Relaxed structures: amorphous Ni54Ti27Zr19

A learned potential made each cell by melting and quenching, and DFT then relaxed it at 0 K.

A cell of the glass, with its volume free (Ni54Ti27Zr19), relaxed in r2SCAN:
100
Lattice="11.2998 0 0 0 11.2998 0 0 0 11.2998" pbc="T T T"
Zr 8.803 0.611 0.076
Zr 7.293 5.577 0.07
Ni 6.488 8.164 0.144
Ti 1.379 5.332 0.434
Ni 8.698 3.307 0.545
Ni 8.853 7.58 0.451
Ni 1.527 9.178 0.461
Zr 11.115 2.668 0.697
Ni 10.23 9.64 0.844
Zr 3.447 11.15 0.783
Ni 9.947 5.425 0.964
Ni 6.453 0.373 1.064
Ti 6.48 2.736 1.353
Ti 7.837 9.638 1.669
Ni 5.225 9.685 1.894
Ni 1.687 1.286 1.975
Ni 3.412 5.281 1.956
Zr 11.282 7.554 1.956
Ti 2.919 7.884 1.989
Ni 5.671 4.967 2.096
Ti 5.609 7.383 2.249
Ni 10.231 0.275 2.3
Ni 1.617 3.674 2.338
Ti 3.896 2.543 2.412
Ni 8.005 4.477 2.64
Ti 8.515 6.888 2.693
Ti 1.023 10.353 2.787
Ti 8.794 2.124 3.028
Ti 10.608 4.591 3.006
Ni 1.492 5.861 3.298
Ni 9.776 9.219 3.343
Ni 3.47 0.217 3.426
Ni 11.247 2.231 3.434
Zr 6.016 0.392 3.595
Ni 6.932 8.883 3.689
Ti 5.951 3.667 4.126
Ni 6.628 6.225 4.109
Ni 1.769 8.164 4.065
Ni 3.087 3.86 4.213
Ti 4.28 9.201 4.172
Ni 10.646 6.714 4.429
Zr 3.82 6.23 4.539
Ni 10.954 0.042 4.643
Ti 2.053 1.653 4.808
Ti 8.59 10.746 4.87
Ni 1.964 10.395 4.971
Ni 7.516 1.946 5.13
Ti 8.428 7.761 5.208
Ni 4.572 2.02 5.263
Ti 0.665 4.457 5.437
Zr 8.56 4.653 5.418
Ti 11.015 9.003 5.517
Ti 10.272 2.128 5.673
Ni 6.358 9.843 5.777
Ni 4.174 11.018 5.819
Ni 1.3 6.72 5.892
Ni 5.841 5.295 6.185
Ti 5.676 7.745 6.546
Zr 2.831 8.71 6.735
Ni 9.61 0.182 6.919
Zr 3.266 3.769 6.906
Ti 6.572 0.529 6.98
Ti 6.161 3.2 6.961
Ni 3.687 6.215 7.136
Zr 0.855 11.292 7.15
Ni 1.056 2.559 7.236
Ti 10.126 6.602 7.19
Ni 7.626 6.699 7.196
Ni 8.478 2.357 7.402
Ni 10.42 4.025 7.408
Zr 8.455 9.239 7.721
Ni 0.413 8.639 7.786
Ni 4.969 9.813 7.844
Zr 3.77 0.913 8.199
Ni 8.013 4.619 8.181
Zr 1.299 5.977 8.347
Ti 5.671 5.547 8.71
Ni 8.291 0.307 8.879
Ni 3.946 7.756 8.941
Ti 10.39 1.843 8.977
Ni 4.728 3.164 9.019
Ni 6.312 7.905 9.09
Ni 10.567 10.595 9.236
Ni 1.431 1.015 9.438
Ni 0.9 3.585 9.438
Ni 8.457 6.947 9.355
Ti 2.266 9.714 9.479
Ni 3.248 5.075 9.567
Zr 7.167 2.627 9.703
Zr 9.994 4.852 9.826
Zr 10.783 8.061 10.056
Zr 5.963 10.489 10.062
Ni 8.41 9.419 10.3
Ni 2.125 7.264 10.521
Ni 4.995 1.573 10.873
Zr 2.753 2.753 10.891
Ni 5.031 4.11 11.193
Ti 4.38 6.414 11.193
Ni 4.024 8.794 11.196
Ti 0.459 11.26 11.292

A cell of the glass, with its volume free (Ni54Ti27Zr19), relaxed in r2SCAN:
100
Lattice="11.2922 0 0 0 11.2922 0 0 0 11.2922" pbc="T T T"
Zr 7.656 9.994 0.022
Ni 6.658 1.3 0.253
Ti 9.098 1.907 0.264
Ni 5.161 3.584 0.368
Ni 7.756 4.11 0.448
Ni 4.039 10.767 0.429
Ni 10.658 7.119 0.684
Zr 8.17 6.831 0.823
Ni 5.965 7.859 0.954
Zr 2.201 2.344 1.141
Zr 1.548 8.621 1.072
Ni 11.086 3.006 1.211
Zr 1.054 5.376 1.229
Ti 3.826 6.433 1.232
Ni 9.782 9.271 1.351
Zr 11.165 0.039 1.823
Ni 4.576 1.543 1.795
Ni 8.517 0.285 1.897
Ni 6.076 5.372 1.881
Ni 9.793 4.975 2.055
Ni 3.962 8.814 2.081
Ti 5.704 10.645 2.079
Zr 6.777 2.649 2.448
Ni 7.644 9.01 2.379
Ti 4.078 4.088 2.741
Ti 2.867 11.033 2.755
Ni 2.46 6.478 3.224
Zr 10.571 7.517 3.292
Ni 0.864 1.643 3.447
Zr 9.752 2.542 3.441
Ti 5.432 7.253 3.392
Ti 7.908 5.385 3.628
Ni 3.085 2.103 3.691
Ni 0.746 9.69 3.73
Ni 9.466 10.253 3.805
Ni 7.218 11.247 3.782
Zr 1.283 4.27 4.098
Ni 4.886 9.909 4.16
Ni 5.764 4.346 4.356
Ti 2.755 8.519 4.391
Ni 10.128 5.087 4.501
Ti 7.495 8.739 4.575
Zr 5.276 1.364 4.877
Ni 7.758 2.991 5.003
Ni 2.41 0.107 5.127
Ti 11.263 0.229 5.211
Ni 3.612 3.47 5.525
Ni 9.02 6.954 5.503
Zr 3.844 5.896 5.621
Ni 6.674 6.206 5.609
Ti 8.339 0.48 5.725
Ni 1.456 2.271 5.728
Ni 5.075 8.161 5.882
Ti 10.034 9.14 6.012
Ni 9.981 2.168 6.121
Ni 1.277 9.251 6.146
Ni 6.41 10.383 6.061
Zr 0.392 6.667 6.24
Ni 11.171 4.03 6.326
Ti 3.967 10.334 6.518
Ti 8.638 4.69 6.595
Ni 7.42 8.208 6.823
Ti 5.749 3.808 6.885
Ti 3.381 1.764 7.251
Ni 7.709 2.282 7.286
Ni 10.17 0.128 7.488
Ti 2.976 7.951 7.729
Ti 5.885 0.841 7.826
Zr 1.903 4.325 7.772
Ni 0.631 1.859 7.897
Ti 5.942 6.66 7.876
Ti 1.347 10.895 7.851
Ni 5.534 9.243 8.06
Ti 9.124 7.083 8.181
Ni 11.036 8.916 8.156
Zr 8.159 10.001 8.293
Ni 10.517 5.102 8.357
Ni 3.901 5.806 8.499
Zr 9.771 2.653 8.745
Ni 4.555 3.384 8.909
Ni 3.647 10.887 8.882
Ni 7.979 5.199 9.286
Ni 8.028 0.873 9.524
Ni 2.364 2.116 9.529
Ti 6.861 3.082 9.616
Zr 0.527 6.917 9.642
Ni 1.867 9.176 9.596
Ni 7.111 7.775 9.742
Ni 5.864 10.909 9.904
Ni 0.726 3.895 10.175
Ni 9.492 8.273 10.221
Zr 10.571 10.524 10.2
Zr 4.506 8.661 10.332
Ti 4.464 1.551 10.431
Ni 2.848 6.823 10.385
Ni 0.225 1.585 10.543
Ti 5.833 5.677 10.537
Ti 3.122 4.424 10.566
Ti 9.912 4.843 10.813
Ti 2 11.222 10.81

A cell of the glass, with its volume free (Ni54Ti27Zr19), relaxed in r2SCAN:
100
Lattice="11.2901 0 0 0 11.2901 0 0 0 11.2901" pbc="T T T"
Ni 0.035 0.602 0.127
Ni 11.164 3.191 0.133
Ti 5.186 7.595 0.052
Ti 4.472 0.669 0.296
Zr 8.889 1.811 0.276
Ni 9.419 10.211 0.439
Ni 5.657 9.84 0.521
Ni 7.064 3.839 0.759
Zr 4.252 3.623 0.938
Ni 7.758 8.518 0.909
Ni 3.512 6.101 1.182
Zr 10.208 7.691 1.246
Ti 3.304 9.15 1.359
Ni 6.183 1.756 1.522
Ni 1.808 2.539 1.514
Ni 1.487 7.517 1.468
Ni 5.977 5.923 1.652
Ni 0.431 9.833 1.741
Ti 2.113 0.261 1.887
Ti 7.362 10.948 1.855
Zr 9.193 4.449 2.05
Zr 0.997 5.003 2.005
Ni 10.875 2.34 2.438
Ti 10.077 0.072 2.54
Ni 8.165 6.693 2.603
Ni 4.877 11 2.606
Ni 3.881 1.898 2.777
Ni 8.297 1.986 2.861
Zr 6.149 8.513 2.872
Ni 3.325 4.352 3.27
Ti 3.806 6.937 3.401
Zr 6.014 3.99 3.46
Ni 10.628 6.567 3.521
Ti 9.074 8.831 3.698
Ni 0.809 0.39 3.846
Zr 0.984 8.862 3.953
Ni 3.841 9.287 3.964
Ti 6.121 1.272 4.11
Ni 1.769 6.203 4.092
Ni 6.289 6.313 4.09
Zr 1.557 2.828 4.329
Ni 8.162 11.091 4.257
Ni 10.483 4.081 4.359
Ti 3.268 0.095 4.86
Ti 9.816 1.762 4.872
Ni 7.965 3.446 4.944
Ti 8.853 5.802 4.906
Ni 4.157 2.618 5.011
Ni 10.411 10.496 5.134
Ni 7.625 7.958 5.391
Ti 6.137 10.115 5.362
Ni 5.136 7.754 5.585
Ni 10.153 7.998 5.659
Zr 3.691 5.16 5.825
Zr 0.386 5.856 6.085
Ti 2.843 8.246 6.112
Ti 0.83 0.625 6.261
Ni 7.661 1.172 6.266
Ti 6.614 5.756 6.406
Ni 5.029 0.787 6.461
Ni 0.134 3.054 6.618
Ti 5.967 3.048 6.662
Ti 8.728 9.908 6.712
Ni 4.519 9.672 7.086
Ni 9.961 0.785 7.228
Ti 8.765 3.602 7.236
Zr 2.975 2.166 7.383
Ni 6.736 8.734 7.491
Zr 0.219 9.324 7.467
Ni 2.626 10.883 7.603
Ni 2.474 6.498 7.768
Zr 8.977 6.949 7.91
Ti 6.699 0.006 8.099
Ni 4.551 4.547 8.122
Ni 10.593 4.848 8.169
Zr 4.968 7.111 8.37
Ti 1.763 4.45 8.548
Ni 6.908 5.041 8.638
Ni 0.444 7.128 8.703
Ni 8.368 1.672 8.821
Ni 2.626 8.658 8.775
Ni 0.662 0.301 8.888
Ni 4.591 0.9 8.997
Ti 10.794 2.454 8.995
Ti 4.597 9.842 9.542
Ti 9.61 10.92 9.478
Zr 6.321 2.78 9.779
Ni 3.788 3.145 9.754
Ti 7.357 9.075 9.843
Ni 8.899 3.941 9.993
Ni 9.673 8.26 9.994
Ni 2.576 10.912 10.281
Ti 2.569 6.715 10.373
Ti 1.955 1.905 10.483
Ni 5.14 5.317 10.486
Zr 10.954 5.597 10.512
Ni 6.93 0.232 10.56
Zr 0.746 9.262 10.603
Zr 7.726 6.108 10.912
Ni 2.069 4.409 10.983

A cell of the glass, with its volume free (Ni54Ti27Zr19), relaxed in r2SCAN:
100
Lattice="11.2846 0 0 0 11.2846 0 0 0 11.2846" pbc="T T T"
Ni 10.042 1.885 0.044
Ti 0.975 8.78 0.122
Ti 5.045 10.915 0.173
Zr 8.101 0.163 0.265
Ni 1.134 1.348 0.302
Ti 1.199 3.892 0.329
Zr 6.301 3.025 0.512
Ni 0.257 6.151 0.539
Ni 5.236 6.192 0.501
Zr 7.028 8.369 0.463
Ti 3.403 1.9 0.914
Zr 9.477 4.325 0.922
Ni 2.571 10.586 0.922
Ni 9.702 9.434 1.145
Ni 7.925 6.23 1.386
Ni 3.925 4.27 1.539
Zr 2.574 6.575 1.646
Ni 4.203 8.836 1.893
Ti 10.873 0.163 1.974
Ni 11.184 2.618 2.149
Ni 6.283 10.189 2.091
Ni 8.751 1.949 2.177
Ni 6.419 1.258 2.345
Zr 10.322 7.28 2.501
Ni 4.272 0.114 2.63
Ni 1.814 0.855 2.695
Ni 7.378 3.954 2.731
Ni 0.518 5.074 2.832
Ni 7.861 8.342 2.876
Zr 5.719 6.223 2.986
Ti 2.016 3.222 3.109
Zr 1.897 9.523 3.216
Ti 8.218 10.876 3.173
Zr 4.938 3.002 3.572
Ni 10.327 9.694 3.669
Ni 3.124 5.162 3.783
Ni 8.253 6.068 3.817
Ni 10.013 1.106 4.085
Zr 9.843 3.835 4.054
Ni 3.693 7.595 4.176
Zr 5.457 9.281 4.324
Ti 1.478 6.908 4.471
Ti 7.585 2.195 4.583
Ni 6.022 0.465 4.799
Ni 0.805 2.024 4.782
Zr 3.258 0.585 4.912
Ni 6.6 4.64 4.985
Ni 10.523 6.163 4.96
Zr 8.827 8.29 5.275
Ni 3.104 3.076 5.447
Ti 0.325 10.855 5.504
Ni 8.571 11.076 5.479
Ni 6.424 7.083 5.558
Ti 4.056 5.655 5.788
Ni 0.17 8.481 5.801
Zr 1.078 4.581 5.966
Ti 2.658 9.044 6.047
Ni 5.484 2.819 6.207
Ti 8.56 5.551 6.232
Ni 6.967 9.611 6.598
Ni 4.759 10.582 6.63
Zr 9.877 1.782 6.667
Ni 7.809 3.347 6.849
Ti 1.573 1.964 7.12
Ni 1.792 6.961 7.126
Ti 6.957 0.813 7.164
Ti 5.045 8.181 7.341
Ni 2.445 10.994 7.423
Ni 3.509 3.93 7.641
Ni 10.359 4.089 7.584
Zr 6.072 5.248 7.641
Ti 10.639 6.783 7.564
Ti 9.363 9.974 7.558
Ti 4.213 1.546 7.827
Ni 7.881 7.62 7.831
Ni 0.124 0.202 8.123
Ni 3.721 6.396 8.365
Ti 0.526 9.088 8.494
Ni 1.389 4.524 8.597
Ni 2.805 8.755 8.591
Ni 8.717 5.486 8.692
Ni 5.929 3.081 8.827
Ni 4.561 10.513 8.984
Ni 9.072 0.475 9.061
Ti 6.859 9.717 9.121
Ti 0.045 2.421 9.376
Zr 8.416 2.937 9.373
Ni 5.935 7.208 9.49
Ni 6.615 0.826 9.579
Ni 2.409 2.482 9.65
Ti 1.462 6.62 9.721
Ni 10.68 4.867 9.898
Ni 9.129 9.304 9.934
Ti 2.363 11.166 9.875
Ni 4.572 1.588 10.187
Zr 3.962 4.534 10.172
Ti 9.779 7.153 10.435
Ti 7.158 5.467 10.469
Ti 10.863 10.894 10.475
Zr 3.947 8.268 10.676

A cell of the glass, with its volume free (Ni54Ti27Zr19), relaxed in r2SCAN:
100
Lattice="11.2871 0 0 0 11.2871 0 0 0 11.2871" pbc="T T T"
Ni 11.243 0.203 0.039
Ni 2.519 4.167 0.012
Ni 10.15 6.538 0.002
Ti 6.554 0.182 0.098
Ni 5.189 7.264 0.162
Ni 10.822 8.894 0.345
Ni 3.901 0.182 0.624
Ni 1.816 1.704 0.661
Ti 4.239 2.491 0.669
Ti 0.209 4.699 0.974
Ti 7.287 6.371 1.018
Zr 7.031 3.235 1.262
Ni 7.272 9.026 1.316
Zr 10.134 2.15 1.353
Zr 1.747 10.221 1.37
Ti 4.396 5.264 1.591
Ni 3.232 7.736 1.57
Ti 4.894 9.498 1.585
Ni 9.199 4.914 1.748
Ni 9.28 7.491 1.982
Ni 5.656 0.936 2.141
Zr 9.658 10.123 2.246
Ni 2.105 5.445 2.3
Ni 8.093 1.082 2.351
Zr 0.524 7.49 2.472
Ti 2.097 3.02 2.589
Ni 5.549 7.333 2.634
Ni 4.72 3.025 2.896
Ni 0.702 0.943 2.992
Ni 11.136 3.636 3.315
Ni 2.529 9.125 3.524
Ti 6.819 10.656 3.488
Zr 3.609 0.364 3.599
Ni 8.635 3.476 3.6
Ti 7.703 8.049 3.661
Zr 6.599 5.246 3.775
Ti 3.401 6.957 3.89
Ti 9.68 5.684 4.01
Ni 5.028 9.16 4.09
Ni 10.171 8.008 4.384
Zr 9.697 1.372 4.535
Zr 6.54 2.131 4.48
Ti 3.758 4.328 4.509
Ti 1.232 5.214 4.789
Ni 8.884 9.972 4.815
Zr 0.482 10.206 4.753
Ni 1.207 7.633 5.23
Ni 5.419 6.985 5.295
Zr 1.401 2.084 5.399
Ni 4.144 2.107 5.411
Ni 10.485 3.708 5.707
Ni 5.263 11.163 5.692
Ni 8.173 6.926 5.84
Ni 7.598 0.267 5.89
Ti 6.591 9.068 6.028
Zr 3.356 9.193 6.031
Ni 5.579 4.206 6.113
Ti 8.187 4.274 6.177
Ni 10.58 6.199 6.238
Ti 3.404 6.005 6.649
Ni 9.841 11.145 6.701
Ti 9.689 8.714 6.81
Ni 3.132 3.511 6.985
Ni 8.503 2.112 7.063
Ni 1.229 10.949 7.059
Ti 3.616 0.562 7.309
Ti 6.468 6.173 7.332
Ni 10.842 1.828 7.398
Ti 6.009 2.187 7.513
Ti 0.842 4.383 7.493
Zr 1.217 7.645 7.813
Ni 5.271 9.774 7.933
Ni 1.728 1.799 8.086
Ni 9.813 3.853 8.22
Ni 7.483 8.26 8.165
Ni 4.857 4.573 8.299
Ti 9.268 6.269 8.3
Zr 7.488 10.868 8.378
Ni 2.919 9.692 8.478
Ni 7.327 4.151 8.592
Ni 2.62 5.245 8.975
Zr 4.516 7.542 8.992
Zr 10.726 10.6 9.051
Ti 3.517 2.787 9.353
Ni 10.635 7.936 9.389
Ni 4.782 0.221 9.548
Ni 0.133 5.351 9.602
Zr 8.708 1.868 9.733
Ni 7.183 6.505 9.835
Ti 2.334 0.188 9.991
Ni 6.092 2.291 9.994
Zr 0.432 2.719 9.997
Ni 6.246 9.242 10.24
Ni 1.307 9.251 10.156
Ti 5.524 4.789 10.434
Ti 9.048 4.566 10.55
Ti 8.577 8.492 10.592
Ni 3.681 9.291 10.767
Zr 1.905 6.847 10.919
Ni 8.886 10.87 11.069

A cell of the glass, with its volume free (Ni54Ti27Zr19), relaxed in r2SCAN:
100
Lattice="11.2726 0 0 0 11.2726 0 0 0 11.2726" pbc="T T T"
Zr 5.057 3.177 0.011
Ni 9.155 9.126 0.116
Zr 0.729 10.259 0.112
Zr 8.007 6.886 0.343
Ti 7.847 2.061 0.666
Ni 7.443 10.91 0.716
Ti 0.53 4.982 0.8
Ni 6.992 4.613 1.037
Ni 0.962 7.744 1.014
Zr 10.799 2.135 1.092
Ni 3.145 4.582 1.056
Ti 3.217 0.833 1.484
Ni 5.677 1.196 1.499
Ni 2.814 9.579 1.476
Ti 5.231 10.104 1.724
Ti 2.935 6.934 1.91
Ni 5.511 7.649 1.875
Ni 1.784 2.788 1.963
Zr 9.707 10.73 2.21
Ti 9.181 4.49 2.309
Ti 10.054 7.519 2.395
Ni 1.016 0.185 2.456
Ni 4.146 2.844 2.552
Ti 5.266 5.395 2.707
Ti 7.473 8.955 2.678
Ni 7.685 6.338 2.919
Ni 7.256 0.343 3.028
Ni 8.932 2.133 3.05
Ti 6.636 2.993 3.021
Ni 0.518 6.007 3.019
Ti 1.162 9.051 3.211
Ni 11.215 3.529 3.467
Ti 2.507 4.524 3.52
Ni 3.028 10.876 3.558
Zr 4.15 8.726 4.03
Ti 5.06 0.839 4.096
Ni 10.702 1.006 4.126
Ni 9.745 5.621 4.294
Ni 10.3 9.478 4.323
Ni 2.231 6.964 4.388
Ni 6.193 7.362 4.441
Zr 2.001 1.855 4.604
Ni 4.85 3.632 4.7
Ni 6.404 9.992 4.799
Ti 8.503 0.128 5.018
Ti 7.243 4.94 5.1
Ni 1.141 10.724 5.131
Ti 0 7.381 5.265
Ni 7.023 2.294 5.38
Ti 9.447 2.948 5.357
Zr 8.455 7.872 5.351
Zr 4.289 5.988 5.563
Ni 3.927 10.709 5.809
Zr 0.488 4.569 5.902
Ni 4.08 1.894 6.139
Ni 0.035 1.394 6.432
Ni 2.959 4.073 6.626
Ni 9.163 5.555 6.585
Zr 2.278 8.881 6.667
Ni 1.978 6.397 6.877
Zr 5.54 8.59 6.892
Zr 10.502 10.147 6.927
Ni 7.875 10.01 7.035
Zr 6.031 0.502 7.2
Ni 6.632 6.104 7.189
Ni 8.75 1.228 7.316
Ti 2.298 0.646 7.395
Ni 7.921 3.594 7.411
Zr 5.349 3.659 7.42
Ni 10.392 3.213 7.675
Ni 10.906 7.31 7.728
Ni 1.511 2.835 8.039
Ni 3.941 10.433 8.327
Ti 3.955 6.438 8.487
Zr 8.404 7.931 8.575
Ni 4.05 1.848 8.799
Ti 1.283 5.246 8.832
Ti 9.704 5.321 8.83
Ni 1.467 10.203 8.823
Ti 11.169 1.016 9.017
Ni 1.582 7.806 9.026
Ni 6.198 9.721 9.002
Ni 6.657 2.092 9.258
Ni 3.565 4.283 9.399
Ni 5.963 7.366 9.389
Ni 10.483 9.513 9.4
Ti 8.159 10.918 9.449
Ti 8.956 2.575 9.51
Zr 7.007 4.903 9.573
Ni 11.184 3.569 9.944
Ni 2.912 0.118 10.359
Ti 5.374 0.306 10.372
Ti 10.856 7.273 10.449
Zr 3.71 8.798 10.398
Zr 2.071 2.514 10.568
Ni 2.409 6.275 10.718
Ni 9.745 0.317 10.914
Ni 9.327 4.441 11.2
Ti 4.897 6.178 11.221
Ni 6.447 8.937 11.19
